Relaxed structures from a DFT study of the reaction O-GaMe2* + H2O → O-GaMe(OH)* + CH4 (co-reactant's ligand exchange; following O-H* + GaMe3 → O-GaMe2* + CH4; the grafted Ga is bonded to two O of the surface) on amorphous InGaZnO4 with 6.9 OH per nm²

They can include metastable forms and reference structures, such as a clean host or a free molecule. Learned potentials proposed many of the starting structures, and made any amorphous part.

A slab (CGa13H17In12O56Zn12), relaxed in r2SCAN+rVV10 with the first 49 atoms held:
111
Lattice="10.829 0 0 0.3179 10.7511 0 0 0 27.5" pbc="T T F"
H 6.159 1.301 6.038
H 9.985 6.903 6
O 6.706 1.677 6.732
H 1.831 8.44 6.737
O 10.09 6.826 6.95
O 8.868 9.608 7.05
H 6.772 5.285 7.134
O 2.513 8.651 7.381
H 3.297 10.146 7.561
Zn 3.717 7.121 7.902
Zn 6.086 3.032 8.03
O 6.423 4.947 7.963
O 2.601 5.678 8.016
In 7.698 0.346 8.124
Zn 0.766 6.134 8.088
Ga 9.493 8.29 8.071
O 3.888 10.652 8.162
O 5.386 7.717 8.442
O 4.489 2.702 9.114
O 0.259 7.92 9.051
O 1.716 3.176 9.243
Zn 1.709 9.127 9.236
Ga 4.83 9.322 9.173
O 7.258 2.042 9.269
In 2.622 1.39 9.402
H 9.552 5.044 9.396
O 10.501 5.272 9.447
O 6.345 10.305 9.376
O 8.415 7.617 9.45
In 3.377 4.463 9.578
In 6.727 6.307 9.645
O 9.246 10.389 9.787
O 0.994 0.127 9.881
O 3.435 8.629 10.243
In 5.629 1.426 10.6
O 8.09 4.944 10.619
O 4.987 5.459 10.582
Ga 10.218 0.599 10.681
O 9.913 2.411 10.734
Zn 8.079 2.971 10.749
In 10.23 7.105 10.838
In 7.68 9.351 10.783
In 0.573 3.853 10.89
O 3.678 0.929 11.12
O 2.184 5.177 11.183
Zn 4.381 7.154 11.381
O 6.287 7.765 11.385
O 6.467 2.804 11.964
Zn 2.419 8.977 11.968
O 0.576 8.486 11.914
O 6.591 0.091 11.962
O 1.532 2.337 12.166
O 10.389 5.519 12.205
Zn 5.684 4.593 12.276
Ga 8.663 4.972 12.434
O 8.791 8.328 12.366
O 10.026 0.318 12.545
Ga 2.908 1.24 12.851
O 3.295 7.345 12.906
Ga 10.265 9.303 13.118
O 8.903 3.263 13.156
In 2.302 5.464 13.235
O 7.151 5.714 13.182
Ga 7.157 7.571 13.16
O 2.971 10.176 13.314
In 10.765 2.151 13.511
In 6.514 1.291 13.571
O 4.239 4.635 13.621
O 4.424 1.687 13.891
O 5.917 8.654 14.109
Zn 4.051 8.648 14.155
O 0.975 4.076 14.418
O 1.062 6.716 14.562
O 1.612 1.418 14.68
Ga 4.716 3.295 14.749
Ga 8.358 3.346 14.944
O 8.185 7.818 14.949
O 10.754 9.617 14.903
O 7.447 0.101 15.007
O 6.566 2.975 15.001
H 1.612 7.386 15.023
Zn 1.815 10.32 14.976
O 9.073 4.996 15.316
Ga 7.067 9.231 15.433
O 9.683 2.157 15.469
Ga 10.923 5.383 15.451
O 2.731 8.718 15.612
Zn 9.209 0.352 15.806
Ga 8.271 6.443 16.149
In 1.506 2.852 16.211
O 3.652 3.339 16.283
H 2.779 8.457 16.54
Zn 10.645 8.584 16.582
H 3.854 4.071 16.876
O 9.98 6.787 16.87
O 0.919 4.793 17.038
O 6.868 6.036 17.175
O 6.701 9.017 17.207
O 9.635 10.028 17.424
H 6.488 6.873 17.476
O 1.273 1.396 17.605
H 6.197 9.743 17.587
H 8.759 9.736 17.713
O 1.304 7.795 17.828
H 0.444 1.47 18.088
Ga 0.358 6.135 18.194
H 1.478 8.325 18.613
H 10.017 5.05 20.149
C 10.806 5.797 20.059
H 0.869 5.418 20.558
H 10.481 6.709 20.56
